Relaxed structures: I4/mmm VNi3(112) on F-43m GaN(110)

2 cells of VNi3(112) on 3 of GaN(110), with [11-1] along [001]; the film is strained by +4.0% and −3.2% in the plane and −0.1% along its normal. The learned potential PET-MAD placed the film on the substrate, for up to three pairs of terminations. DFT then relaxed up to 6 Å on each side of the interface, with the rest of the substrate held and the rest of the film rigid, and the same atoms of each slab alone.

The interface (36 Ga, 36 N, 36 Ni and 12 V atoms), relaxed in r2SCAN+rVV10:
120
Lattice="0 4.4965 0 -9.5386 0 0 0 0 43.2" pbc="T T F"
N -9.536 3.362 6.871
N -6.356 3.362 6.871
N -3.177 3.362 6.871
Ga -7.947 2.466 7.099
Ga -4.767 2.466 7.099
Ga -1.588 2.466 7.099
Ga -9.537 0.015 8.429
Ga -6.357 0.015 8.429
Ga -3.177 0.015 8.429
N -7.947 1.116 8.469
N -4.768 1.116 8.469
N -1.588 1.116 8.469
Ga -7.948 2.258 10.081
Ga -4.768 2.258 10.081
Ga -1.589 2.258 10.081
N -6.358 3.382 10.054
N -3.179 3.382 10.054
N 0.001 3.382 10.054
Ga -6.359 0 11.647
Ga -3.179 0 11.647
Ga 0 0 11.647
N -7.949 1.124 11.647
N -4.769 1.124 11.647
N -1.59 1.124 11.647
Ga -7.949 2.248 13.236
Ga -4.769 2.248 13.236
Ga -1.59 2.248 13.236
N -6.359 3.372 13.236
N -3.179 3.372 13.236
N 0 3.372 13.236
Ga -6.359 0 14.826
Ga -3.179 0 14.826
Ga 0 0 14.826
N -7.949 1.124 14.826
N -4.769 1.124 14.826
N -1.59 1.124 14.826
Ga -7.949 2.248 16.416
Ga -4.769 2.248 16.416
Ga -1.59 2.248 16.416
N -6.359 3.372 16.416
N -3.179 3.372 16.416
N 0 3.372 16.416
Ga -6.359 0 18.006
Ga -3.179 0 18.006
Ga 0 0 18.006
N -7.949 1.124 18.006
N -4.769 1.124 18.006
N -1.59 1.124 18.006
Ga -4.77 2.248 19.588
Ga -7.945 2.251 19.591
Ga -1.594 2.251 19.591
N -6.356 3.374 19.597
N -3.183 3.374 19.597
N 0 3.365 19.573
Ga -0.001 0.005 21.139
Ga -6.359 0.006 21.181
Ga -3.181 0.006 21.181
N -7.945 1.114 21.176
N -4.77 1.134 21.184
N -1.595 1.114 21.176
N -0.001 3.313 22.645
Ga -7.955 2.211 22.78
Ga -1.586 2.211 22.78
Ga -4.77 2.297 22.754
N -6.388 3.374 22.774
N -3.153 3.374 22.774
N -4.771 1.14 24.262
Ga -0.002 4.198 24.302
N -8.1 1.145 24.409
N -1.442 1.145 24.409
Ga -6.462 4.414 24.406
Ga -3.079 4.414 24.406
V -0.001 1.624 25.917
V -4.77 1.334 26.07
Ni -7.18 1.41 26.261
Ni -2.361 1.41 26.261
Ni -8.329 3.647 26.317
Ni -1.211 3.647 26.317
Ni -5.949 3.579 26.471
Ni -3.592 3.579 26.471
Ni -0.002 0.031 28.209
Ni -5.961 2.123 28.323
Ni -3.58 2.123 28.323
Ni -8.353 2.242 28.281
Ni -1.189 2.242 28.281
V -7.164 4.487 28.323
V -2.377 4.487 28.323
Ni -4.771 4.408 28.389
Ni -8.354 0.807 30.305
Ni -1.188 0.807 30.305
Ni -7.156 3.037 30.313
V -4.771 3.019 30.33
Ni -2.386 3.037 30.313
V -0.002 3.071 30.266
Ni -5.965 0.785 30.352
Ni -3.577 0.785 30.352
V -7.156 1.645 32.315
Ni -4.77 1.63 32.336
V -2.387 1.645 32.315
Ni -0.001 1.63 32.336
Ni -8.349 3.886 32.336
Ni -5.962 3.886 32.335
Ni -3.58 3.886 32.336
Ni -1.193 3.886 32.335
Ni -7.156 0.22 34.349
Ni -2.387 0.22 34.349
Ni -8.344 2.469 34.336
Ni -5.969 2.468 34.335
Ni -3.575 2.469 34.336
Ni -1.199 2.468 34.335
V -4.771 0.193 34.387
V -0.002 0.193 34.387
Ni -8.366 1.027 36.321
Ni -5.945 1.026 36.32
Ni -3.597 1.027 36.321
Ni -1.176 1.026 36.32
V -7.156 3.301 36.269
V -2.387 3.301 36.269
Ni -4.771 3.289 36.36
Ni -0.001 3.289 36.36

The strained slab of I4/mmm VNi3(112) alone (36 Ni and 12 V atoms), relaxed in r2SCAN+rVV10:
48
Lattice="0 4.4965 0 -9.5386 0 0 0 0 24" pbc="T T F"
Ni -7.157 1.359 6.931
Ni -2.388 1.359 6.931
Ni -8.318 3.642 7.001
Ni -5.996 3.642 7.001
Ni -3.549 3.642 7.001
Ni -1.226 3.642 7.001
V -4.772 1.358 7.072
V -0.003 1.358 7.072
V -7.157 4.477 8.907
V -2.388 4.477 8.907
Ni -8.348 2.187 8.985
Ni -5.967 2.188 8.985
Ni -3.578 2.187 8.985
Ni -1.197 2.188 8.985
Ni -4.772 4.431 8.971
Ni -0.003 4.431 8.971
Ni -8.347 0.782 10.99
Ni -5.967 0.782 10.99
Ni -3.578 0.782 10.99
Ni -1.198 0.782 10.99
Ni -7.157 3.045 10.986
V -4.773 3.021 11.014
Ni -2.388 3.045 10.986
V -0.004 3.021 11.014
V -7.159 1.634 12.984
Ni -4.772 1.619 13.005
V -2.389 1.634 12.984
Ni -0.003 1.619 13.005
Ni -8.351 3.875 13.005
Ni -5.964 3.875 13.004
Ni -3.582 3.875 13.005
Ni -1.195 3.875 13.004
Ni -7.158 0.209 15.018
Ni -2.389 0.209 15.018
Ni -8.346 2.458 15.005
Ni -5.971 2.457 15.004
Ni -3.577 2.458 15.005
Ni -1.202 2.457 15.004
V -4.774 0.182 15.056
V -0.004 0.182 15.056
V -7.158 3.29 16.938
V -2.389 3.29 16.938
Ni -8.368 1.016 16.99
Ni -5.947 1.016 16.989
Ni -3.599 1.016 16.99
Ni -1.178 1.016 16.989
Ni -4.773 3.278 17.029
Ni -0.004 3.278 17.029
